Relaxed structures from a DFT study of one impact of a neutral 15 eV Ar atom on bare Cu(111); incident along the normal, aimed at a point 0.1 Å from the highest Cu atom, on a line that passes 0.10 Å from Cu at the top and 1.36 Å from Cu 2.1 Å below the top

They can include metastable forms, forms that only their symmetry keeps from distorting, and reference structures, such as a clean host or a free molecule. Many lattices were held, and may come from another functional. Learned potentials proposed many of the starting structures, and made any amorphous part.

A slab (155 Cu atoms), relaxed in PBEsol with the first 31 atoms held:
155
Lattice="13.0813 5.035 0 -10.9011 8.8113 0 0 0 22.2" pbc="T T F"
Cu 0.727 1.259 2
Cu -1.453 2.518 2
Cu 2.907 2.518 2
Cu -3.634 3.776 2
Cu 0.727 3.776 2
Cu 5.087 3.776 2
Cu 9.448 3.776 2
Cu -5.814 5.035 2
Cu -1.454 5.035 2
Cu 2.907 5.035 2
Cu 7.267 5.035 2
Cu 11.628 5.035 2
Cu -3.634 6.294 2
Cu 0.727 6.294 2
Cu 5.087 6.294 2
Cu 9.448 6.294 2
Cu -5.814 7.552 2
Cu -1.454 7.552 2
Cu 2.907 7.552 2
Cu 7.267 7.553 2
Cu -7.994 8.811 2
Cu -3.634 8.811 2
Cu 0.727 8.811 2
Cu 5.087 8.811 2
Cu -5.814 10.07 2
Cu -1.453 10.07 2
Cu 2.907 10.07 2
Cu -3.634 11.329 2
Cu 0.727 11.329 2
Cu 5.087 11.329 2
Cu 2.907 12.587 2
Cu -0.728 1.257 4.053
Cu -2.908 2.516 4.053
Cu 1.452 2.516 4.053
Cu 5.812 2.515 4.053
Cu -0.728 3.774 4.053
Cu 3.633 3.774 4.053
Cu 7.993 3.774 4.053
Cu -2.909 5.034 4.053
Cu 1.452 5.033 4.053
Cu 5.813 5.033 4.053
Cu 10.172 5.033 4.053
Cu -5.089 6.292 4.053
Cu -0.728 6.292 4.053
Cu 3.632 6.291 4.053
Cu 7.993 6.292 4.053
Cu -7.269 7.551 4.053
Cu -2.908 7.55 4.053
Cu 1.452 7.551 4.053
Cu 5.812 7.551 4.053
Cu -9.449 8.809 4.053
Cu -5.088 8.809 4.053
Cu -0.728 8.809 4.053
Cu 3.632 8.809 4.053
Cu 7.993 8.809 4.053
Cu -7.268 10.068 4.053
Cu -2.908 10.068 4.053
Cu 1.452 10.068 4.053
Cu 5.813 10.068 4.053
Cu -0.728 11.327 4.053
Cu 3.633 11.326 4.053
Cu 1.452 12.586 4.053
Cu 2.178 1.255 6.108
Cu -0.002 2.514 6.108
Cu 4.359 2.514 6.109
Cu -2.182 3.772 6.108
Cu 2.178 3.772 6.108
Cu 6.538 3.773 6.108
Cu -4.363 5.031 6.108
Cu -0.003 5.032 6.109
Cu 4.358 5.031 6.109
Cu 8.719 5.031 6.108
Cu -6.542 6.289 6.109
Cu -2.183 6.29 6.108
Cu 2.178 6.29 6.108
Cu 6.538 6.289 6.109
Cu 10.899 6.29 6.108
Cu -8.723 7.549 6.108
Cu -4.363 7.549 6.108
Cu -0.002 7.549 6.108
Cu 4.358 7.549 6.109
Cu 8.718 7.549 6.109
Cu -6.543 8.807 6.108
Cu -2.182 8.807 6.108
Cu 2.178 8.807 6.109
Cu 6.538 8.807 6.108
Cu -4.363 10.066 6.108
Cu -0.002 10.067 6.108
Cu 4.358 10.067 6.108
Cu -2.183 11.324 6.109
Cu 2.178 11.325 6.108
Cu -0.002 12.584 6.108
Cu 2.178 13.842 6.109
Cu 0.724 1.254 8.168
Cu -1.457 2.513 8.167
Cu 2.904 2.513 8.168
Cu -3.637 3.772 8.168
Cu 0.724 3.772 8.168
Cu 5.085 3.771 8.168
Cu 9.445 3.772 8.168
Cu -5.817 5.031 8.168
Cu -1.456 5.031 8.168
Cu 2.905 5.031 8.167
Cu 7.264 5.03 8.168
Cu 11.625 5.031 8.168
Cu -3.636 6.289 8.167
Cu 0.724 6.289 8.168
Cu 5.084 6.289 8.168
Cu 9.445 6.289 8.168
Cu -5.816 7.548 8.168
Cu -1.456 7.549 8.167
Cu 2.904 7.548 8.168
Cu 7.265 7.548 8.168
Cu -7.996 8.806 8.167
Cu -3.637 8.807 8.168
Cu 0.724 8.807 8.168
Cu 5.085 8.806 8.168
Cu -5.817 10.066 8.168
Cu -1.456 10.065 8.168
Cu 2.904 10.066 8.168
Cu -3.636 11.324 8.168
Cu 0.723 11.324 8.167
Cu 5.084 11.324 8.168
Cu 2.904 12.583 8.168
Cu -0.73 1.254 10.227
Cu -2.91 2.513 10.227
Cu 1.451 2.513 10.227
Cu 5.81 2.513 10.227
Cu -0.73 3.771 10.227
Cu 3.631 3.772 10.227
Cu 7.991 3.771 10.227
Cu -2.911 5.031 10.227
Cu 1.45 5.03 10.227
Cu 5.812 5.031 10.227
Cu 10.17 5.03 10.227
Cu -5.091 6.289 10.227
Cu -0.729 6.289 10.227
Cu 3.631 6.288 10.227
Cu 7.991 6.289 10.227
Cu -7.271 7.548 10.227
Cu -2.91 7.548 10.227
Cu 1.451 7.549 10.227
Cu 5.81 7.548 10.227
Cu -9.451 8.806 10.227
Cu -5.089 8.806 10.227
Cu -0.73 8.806 10.227
Cu 3.631 8.806 10.227
Cu 7.991 8.806 10.227
Cu -7.27 10.065 10.227
Cu -2.91 10.066 10.227
Cu 1.45 10.065 10.227
Cu 5.811 10.066 10.227
Cu -0.729 11.324 10.227
Cu 3.631 11.323 10.227
Cu 1.45 12.583 10.227

A slab (155 Cu atoms), relaxed in RPBE with the first 31 atoms held:
155
Lattice="13.0813 5.035 0 -10.9011 8.8113 0 0 0 22.2" pbc="T T F"
Cu 0.727 1.259 2
Cu -1.453 2.518 2
Cu 2.907 2.518 2
Cu -3.634 3.776 2
Cu 0.727 3.776 2
Cu 5.087 3.776 2
Cu 9.448 3.776 2
Cu -5.814 5.035 2
Cu -1.454 5.035 2
Cu 2.907 5.035 2
Cu 7.267 5.035 2
Cu 11.628 5.035 2
Cu -3.634 6.294 2
Cu 0.727 6.294 2
Cu 5.087 6.294 2
Cu 9.448 6.294 2
Cu -5.814 7.552 2
Cu -1.454 7.552 2
Cu 2.907 7.552 2
Cu 7.267 7.553 2
Cu -7.994 8.811 2
Cu -3.634 8.811 2
Cu 0.727 8.811 2
Cu 5.087 8.811 2
Cu -5.814 10.07 2
Cu -1.453 10.07 2
Cu 2.907 10.07 2
Cu -3.634 11.329 2
Cu 0.727 11.329 2
Cu 5.087 11.329 2
Cu 2.907 12.587 2
Cu -0.729 1.255 4.194
Cu -2.909 2.514 4.193
Cu 1.452 2.515 4.194
Cu 5.811 2.514 4.194
Cu -0.729 3.773 4.194
Cu 3.632 3.773 4.194
Cu 7.992 3.772 4.193
Cu -2.91 5.033 4.194
Cu 1.451 5.032 4.194
Cu 5.813 5.032 4.194
Cu 10.171 5.031 4.194
Cu -5.09 6.29 4.193
Cu -0.728 6.29 4.194
Cu 3.631 6.29 4.194
Cu 7.992 6.291 4.194
Cu -7.27 7.55 4.193
Cu -2.909 7.549 4.194
Cu 5.811 7.549 4.194
Cu 1.452 7.55 4.194
Cu -9.45 8.808 4.194
Cu -5.088 8.808 4.194
Cu -0.73 8.807 4.194
Cu 3.632 8.808 4.194
Cu 7.992 8.807 4.194
Cu -7.269 10.067 4.194
Cu -2.909 10.067 4.194
Cu 1.451 10.067 4.193
Cu 5.812 10.067 4.194
Cu -0.728 11.325 4.194
Cu 3.632 11.324 4.194
Cu 1.451 12.585 4.194
Cu 2.179 1.257 6.375
Cu -0.001 2.516 6.375
Cu 4.36 2.516 6.375
Cu -2.181 3.774 6.375
Cu 2.179 3.774 6.375
Cu 6.539 3.775 6.375
Cu -4.362 5.033 6.375
Cu -0.001 5.034 6.375
Cu 4.358 5.033 6.375
Cu 8.72 5.033 6.375
Cu -6.541 6.291 6.375
Cu -2.182 6.291 6.375
Cu 2.179 6.292 6.375
Cu 6.54 6.291 6.375
Cu 10.9 6.292 6.375
Cu -8.722 7.551 6.375
Cu -4.362 7.551 6.375
Cu -0.002 7.55 6.375
Cu 4.36 7.551 6.375
Cu 8.719 7.551 6.375
Cu -6.542 8.809 6.375
Cu -2.181 8.809 6.375
Cu 2.179 8.808 6.375
Cu 6.539 8.809 6.375
Cu -4.362 10.068 6.375
Cu -0.001 10.069 6.375
Cu 4.359 10.068 6.375
Cu -2.182 11.326 6.375
Cu 2.179 11.327 6.375
Cu -0.001 12.585 6.375
Cu 2.179 13.844 6.375
Cu 0.726 1.258 8.549
Cu -1.454 2.518 8.548
Cu 2.906 2.517 8.549
Cu -3.635 3.775 8.549
Cu 0.727 3.775 8.549
Cu 5.087 3.775 8.549
Cu 9.447 3.776 8.549
Cu -5.815 5.035 8.549
Cu -1.454 5.035 8.549
Cu 2.907 5.035 8.549
Cu 7.266 5.034 8.549
Cu 11.628 5.034 8.549
Cu -3.633 6.293 8.549
Cu 0.726 6.292 8.549
Cu 5.087 6.293 8.549
Cu 9.448 6.293 8.549
Cu -5.814 7.552 8.549
Cu -1.454 7.552 8.549
Cu 2.906 7.552 8.549
Cu 7.267 7.552 8.549
Cu -7.994 8.811 8.548
Cu -3.635 8.81 8.549
Cu 0.727 8.81 8.549
Cu 5.087 8.81 8.549
Cu -5.814 10.07 8.549
Cu -1.454 10.069 8.549
Cu 2.907 10.07 8.549
Cu -3.633 11.328 8.549
Cu 0.726 11.327 8.548
Cu 5.087 11.328 8.549
Cu 2.907 12.587 8.549
Cu -0.731 1.252 10.744
Cu -2.911 2.511 10.744
Cu 1.449 2.511 10.744
Cu 5.81 2.511 10.745
Cu -0.731 3.77 10.744
Cu 3.63 3.77 10.744
Cu 7.99 3.77 10.744
Cu -2.912 5.029 10.744
Cu 1.449 5.029 10.744
Cu 5.81 5.029 10.744
Cu 10.17 5.028 10.744
Cu -5.091 6.287 10.744
Cu -0.73 6.287 10.744
Cu 3.63 6.287 10.744
Cu 7.99 6.288 10.744
Cu -7.272 7.546 10.744
Cu -2.911 7.546 10.744
Cu 1.449 7.547 10.744
Cu 5.809 7.546 10.745
Cu -9.451 8.805 10.744
Cu -5.091 8.805 10.744
Cu -0.731 8.805 10.744
Cu 3.63 8.805 10.744
Cu 7.99 8.805 10.744
Cu -7.271 10.064 10.744
Cu -2.911 10.064 10.744
Cu 1.449 10.064 10.744
Cu 5.81 10.064 10.744
Cu -0.73 11.323 10.744
Cu 3.629 11.322 10.744
Cu 1.449 12.582 10.744
